Relaxed structures from a DFT study of gaseous Si(iPr)4; name: tetraisopropylsilane

They can include metastable forms and fragments. An ion may have rearranged or come apart. Learned potentials proposed many of the starting structures.

The neutral form of Si(iPr)4 (12 C, 28 H and 1 Si atoms, singlet), relaxed in ωB97X-D3(BJ):
41
pbc="F F F"
Si 0 0 0
C 2.462 1.541 0.125
C 1.756 0.288 0.661
C 1.816 0.24 2.195
H 1.938 2.465 0.414
H 2.537 1.534 -0.974
H 3.489 1.611 0.523
H 2.323 -0.583 0.284
H 1.312 -0.65 2.605
H 2.86 0.226 2.554
H 1.333 1.126 2.639
C 0.607 -2.833 0.234
C -0.485 -1.777 0.458
C -1.806 -2.207 -0.195
H 0.261 -3.828 0.564
H 1.525 -2.604 0.795
H 0.882 -2.921 -0.829
H -0.66 -1.727 1.548
H -1.683 -2.352 -1.281
H -2.164 -3.165 0.22
H -2.606 -1.463 -0.051
C -1.329 0.483 -2.541
C 0.043 0.341 -1.867
C 0.924 -0.664 -2.622
H -1.215 0.722 -3.612
H -1.917 -0.446 -2.476
H -1.931 1.286 -2.088
H 0.536 1.328 -1.941
H 1.915 -0.785 -2.156
H 0.451 -1.659 -2.654
H 1.084 -0.348 -3.668
C -1.739 0.811 2.184
C -1.315 1.148 0.748
C -0.934 2.63 0.622
H -2.534 1.496 2.527
H -2.132 -0.214 2.269
H -0.902 0.904 2.893
H -2.2 0.982 0.107
H -1.781 3.284 0.892
H -0.622 2.896 -0.401
H -0.1 2.884 1.297

The cation of Si(iPr)4 (12 C, 28 H and 1 Si atoms, charge +1, doublet), relaxed in ωB97X-D3(BJ):
41
pbc="F F F"
Si 0.147 -0.112 -0.097
C 2.507 1.537 0.176
C 1.786 0.29 0.699
C 1.796 0.204 2.231
H 2.002 2.465 0.481
H 2.595 1.543 -0.921
H 3.529 1.576 0.584
H 2.349 -0.592 0.322
H 1.275 -0.689 2.611
H 2.831 0.164 2.604
H 1.329 1.093 2.682
C 0.563 -2.866 0.146
C -0.513 -1.788 0.403
C -1.849 -2.16 -0.253
H 0.181 -3.847 0.47
H 1.49 -2.676 0.708
H 0.821 -2.953 -0.92
H -0.657 -1.738 1.495
H -1.738 -2.293 -1.34
H -2.22 -3.114 0.154
H -2.635 -1.407 -0.085
C -1.357 0.628 -2.491
C 0.035 0.423 -1.881
C 0.857 -0.614 -2.681
H -1.264 0.876 -3.56
H -1.981 -0.275 -2.42
H -1.903 1.461 -2.02
H 0.578 1.382 -1.93
H 1.856 -0.793 -2.251
H 0.334 -1.581 -2.741
H 1.007 -0.257 -3.712
C -1.743 0.716 2.215
C -1.371 1.197 0.85
C -0.828 2.58 0.696
H -2.531 1.396 2.595
H -2.158 -0.299 2.216
H -0.909 0.783 2.929
H -2.035 0.855 0.037
H -1.674 3.281 0.849
H -0.428 2.786 -0.307
H -0.073 2.82 1.459
